Relaxed point defects in CoRbO2 (I-42d)

Each is one defect in a periodic cell, named by the atoms that it adds and removes. Nearby atoms may have rearranged, and its site needn't be the most stable one. Unless it was free, the lattice is the bulk crystal's, which may come from another functional.

One O vacancy (Co16O31Rb16), relaxed in r2SCAN+U:
63
Lattice="5.9237 5.9333 -7.3084 0 0 14.6168 11.8475 -0.0001 0" pbc="T T T"
Rb 14.581 5.19 -5.087
Rb 8.616 5.129 -5.014
Rb 5.665 5.13 -3.278
Rb 11.639 5.194 -3.206
O 9.317 3.665 -2.365
O 15.201 3.667 -2.344
Rb 5.717 2.217 -1.445
Rb 11.637 2.208 -1.433
Co 8.661 5.137 -1.444
Co 14.596 5.158 -1.436
O 7.189 4.522 -0.517
O 13.113 4.54 -0.519
O 10.141 5.78 -0.538
O 16.087 5.775 -0.521
Rb 2.731 2.199 0.391
Rb 8.649 2.206 0.403
Co 5.71 5.141 0.402
Co 11.624 5.163 0.387
O 6.351 0.71 1.295
O 5.052 3.67 1.326
O 11.015 3.667 1.289
O 12.311 0.693 1.397
Co 5.697 2.176 2.193
Co 11.632 2.194 2.218
Rb 8.705 5.12 2.232
Rb 14.576 5.189 2.161
O 4.201 1.585 3.148
O 13.121 2.868 3.11
O 10.153 1.582 3.153
O 7.165 2.8 3.157
Co 2.695 2.147 4.028
Rb 5.753 5.14 3.974
Rb 11.636 5.199 4.044
Co 8.66 2.203 4.057
O 2.071 0.609 4.877
O 8.046 0.719 4.987
O 9.294 3.682 4.966
O 14.931 3.49 5.258
Co 14.876 5.222 5.715
Rb 11.636 2.156 5.808
Rb 5.678 2.221 5.893
Co 8.653 5.188 5.852
O 10.145 5.917 6.63
O 7.189 4.562 6.793
O 16.08 5.918 6.935
Rb 8.689 2.212 7.677
Co 5.72 5.19 7.722
Rb 2.731 2.145 7.761
Co 11.342 5.225 7.86
O 11.278 3.49 8.311
O 6.323 0.721 8.587
O 5.073 3.683 8.603
O 12.299 0.608 8.705
Co 11.669 2.15 9.542
Co 5.704 2.204 9.515
O 4.206 1.58 10.409
O 10.156 1.589 10.413
O 7.192 2.796 10.429
O 13.087 2.868 10.466
Co 2.731 2.191 11.351
Co 8.668 2.173 11.382
O 2.058 0.693 12.181
O 8.016 0.715 12.294
